Relaxed structures: Cs2PbF6

One point defect at a time was put into Cs2PbF6: Cs vacancy; Pb interstitial. The perfect cell has 27 atoms. Its lattice was held, and the atoms relaxed.

Cs2PbF6 (P-3m1), relaxed in r2SCAN:
{"group": "P-3m1", "cell": {"a": 6.429, "c": 5.001}, "sites": [["Cs", "2d", "1/3", "2/3", 0.2963], ["F", "6i", 0.157, 0.3139, 0.7743], ["Pb", "1a", 0, 0, 0]]}

Cs2PbF6 (P-3m1), relaxed in r2SCAN+rVV10:
{"group": "P-3m1", "cell": {"a": 6.362, "c": 4.91}, "sites": [["Cs", "2d", "1/3", "2/3", 0.7073], ["F", "6i", 0.1585, 0.317, 0.2293], ["Pb", "1a", 0, 0, 0]]}

A neutral Cs vacancy in Cs2PbF6 (P-3m1), 27-atom cell, spin-polarized, relaxed in r2SCAN:
{"group": "R3", "cell": {"a": 11.135, "c": 15.002}, "sites": [["Cs", "3a", 0, 0, 0.1026], ["Cs", "3a", 0, 0, 0.765], ["Cs", "9b", 0.0111, 0.3435, 0.2318], ["F", "9b", 0.0014, 0.8185, 0.5943], ["F", "9b", 0.011, 0.5078, 0.7408], ["F", "9b", 0.1546, 0.6717, 0.9203], ["F", "9b", 0.1554, 0.8197, 0.7431], ["F", "9b", 0.1583, 0.8178, 0.4086], ["F", "9b", 0.1597, 0.6667, 0.5924], ["Pb", "9b", 0.0072, 0.6734, 0.0022]]}

A neutral Cs vacancy in Cs2PbF6 (P-3m1), 27-atom cell, spin-polarized, relaxed in PBEsol:
{"group": "R3", "cell": {"a": 11.085, "c": 15.048}, "sites": [["Cs", "3a", 0, 0, 0.1016], ["Cs", "3a", 0, 0, 0.7658], ["Cs", "9b", 0.0158, 0.3471, 0.2305], ["F", "9b", 0.0032, 0.8221, 0.5964], ["F", "9b", 0.0128, 0.5057, 0.7387], ["F", "9b", 0.1537, 0.6716, 0.9182], ["F", "9b", 0.1567, 0.8203, 0.7458], ["F", "9b", 0.1579, 0.8202, 0.4088], ["F", "9b", 0.1639, 0.6727, 0.5924], ["Pb", "9b", 0.0004, 0.6601, 0.6694]]}

A neutral Cs vacancy in Cs2PbF6 (P-3m1), 27-atom cell, spin-polarized, relaxed in r2SCAN+rVV10:
{"group": "R3", "cell": {"a": 11.02, "c": 14.729}, "sites": [["Cs", "3a", 0, 0, 0.1003], ["Cs", "3a", 0, 0, 0.7632], ["Cs", "9b", 0.0091, 0.3423, 0.2336], ["F", "9b", 0.0009, 0.8189, 0.5921], ["F", "9b", 0.0014, 0.8278, 0.9251], ["F", "9b", 0.0089, 0.5053, 0.7419], ["F", "9b", 0.1554, 0.8206, 0.7442], ["F", "9b", 0.1574, 0.6712, 0.9193], ["F", "9b", 0.1607, 0.8209, 0.4097], ["Pb", "9b", 0.008, 0.6723, 0.0021]]}

A neutral Pb interstitial in Cs2PbF6 (P-3m1), 27-atom cell, relaxed in r2SCAN:
28
Lattice="-6.4291 0 -5.0005 3.2145 5.5677 -5.0005 3.2145 -5.5677 -5.0005" pbc="T T T"
Pb -0.079 -0.227 -12.061
F 1.773 -1.004 -11.196
F 0.116 1.762 -11.151
F -1.476 -0.763 -10.387
F -3.316 3.872 -9.3
F 5.026 0.868 -9.196
F -1.815 -4.85 -9.042
Cs 3.152 -1.861 -8.784
F 1.916 0.976 -8.769
Cs 0.073 3.658 -8.76
F 0.213 -2.29 -8.714
F -1.828 1.497 -8.652
Cs -3.217 -2.005 -8.564
Pb -0.101 -0.013 -8.435
F 1.695 4.702 -6.515
F 3.344 -3.707 -6.377
F -4.781 -0.868 -6.379
Cs -0.069 -3.8 -6.331
Cs 3.299 1.758 -6.304
Cs -3.125 1.817 -6.186
F -1.366 -0.862 -6.126
F 1.542 -0.9 -6.121
F 0.111 1.603 -6.116
Pb 0.114 -0.066 -4.847
F 0.125 -1.835 -3.794
F -1.416 0.802 -3.789
F 1.602 0.844 -3.761
Pb 0.018 0.014 -0.493

A neutral Pb interstitial in Cs2PbF6 (P-3m1), 27-atom cell, relaxed in PBEsol:
28
Lattice="-6.4001 0 -5.0159 3.2 5.5426 -5.0159 3.2 -5.5426 -5.0159" pbc="T T T"
Pb -0.077 -0.204 -12.106
F 1.787 -1.014 -11.292
F 0.128 1.814 -11.258
F -1.441 -0.734 -10.388
F -3.335 3.854 -9.304
F 4.996 0.877 -9.213
F -1.794 -4.829 -9.056
Cs 3.109 -1.854 -8.85
F 1.879 0.94 -8.797
Cs 0.086 3.624 -8.8
F 0.227 -2.297 -8.724
F -1.81 1.518 -8.66
Cs -3.222 -1.986 -8.612
Pb -0.125 -0.035 -8.413
F 1.688 4.687 -6.546
F 3.351 -3.675 -6.393
F -4.745 -0.881 -6.382
Cs -0.077 -3.787 -6.338
Cs 3.274 1.744 -6.291
Cs -3.1 1.821 -6.192
F -1.378 -0.87 -6.145
F 1.544 -0.908 -6.141
F 0.119 1.604 -6.129
Pb 0.111 -0.076 -4.859
F 0.122 -1.86 -3.817
F -1.432 0.804 -3.817
F 1.614 0.828 -3.776
Pb 0.023 0.017 -0.484

A neutral Pb interstitial in Cs2PbF6 (P-3m1), 27-atom cell, relaxed in r2SCAN+rVV10:
28
Lattice="-6.3623 0 -4.9095 3.1812 5.5099 -4.9095 3.1812 -5.5099 -4.9095" pbc="T T T"
Pb -0.048 -0.236 -11.839
F 1.783 -1.019 -10.928
F 0.109 1.727 -10.848
F -1.554 -0.809 -10.288
F -3.264 3.811 -9.114
F 4.968 0.854 -8.997
F -1.771 -4.787 -8.882
F 0.17 -2.268 -8.568
Cs 3.152 -1.829 -8.572
F 1.951 1 -8.602
Cs 0.061 3.638 -8.591
F -1.842 1.461 -8.51
Cs -3.163 -1.997 -8.392
Pb -0.077 0.013 -8.347
F 1.643 4.622 -6.38
F 3.28 -3.647 -6.259
F -4.715 -0.874 -6.272
Cs -0.059 -3.752 -6.217
Cs 3.283 1.739 -6.209
F -1.361 -0.842 -6.055
Cs -3.107 1.799 -6.087
F 1.533 -0.897 -6.042
F 0.109 1.609 -6.046
Pb 0.115 -0.051 -4.771
F 0.119 -1.811 -3.71
F -1.409 0.807 -3.697
F 1.591 0.86 -3.676
Pb 0.014 0.007 -0.497
